Relaxed surfaces of Au5Os9Hf12 (Cmmm)

Miller indices refer to the conventional cell with roughly a = 42.4 Å, b = 4.6 Å, c = 4.6 Å. A slab's termination, or an adsorbate's site, needn't be the most stable one. Unless it was free, the lattice is the bulk crystal's, which may come from another functional.

A (100) slab (5 Au, 12 Hf and 9 Os atoms), relaxed in r2SCAN:
26
Lattice="4.6487 0 0 0 4.6491 0 0 0 34.4583" pbc="T T F"
Au 0 0 7.321
Au 2.324 2.325 7.314
Hf 2.324 0 9.048
Hf 0 2.325 9.047
Os 0 0 10.69
Os 2.324 2.325 10.695
Hf 2.324 0 12.32
Hf 0 2.325 12.321
Os 0 0 13.945
Os 2.324 2.325 13.952
Hf 2.324 0 15.549
Hf 0 2.325 15.551
Au 0 0 17.229
Os 2.324 2.325 17.229
Hf 2.324 0 18.909
Hf 0 2.325 18.908
Os 0 0 20.513
Os 2.324 2.325 20.506
Hf 2.324 0 22.138
Hf 0 2.325 22.137
Os 0 0 23.768
Os 2.324 2.325 23.763
Hf 2.324 0 25.41
Hf 0 2.325 25.411
Au 0 0 27.137
Au 2.324 2.325 27.144
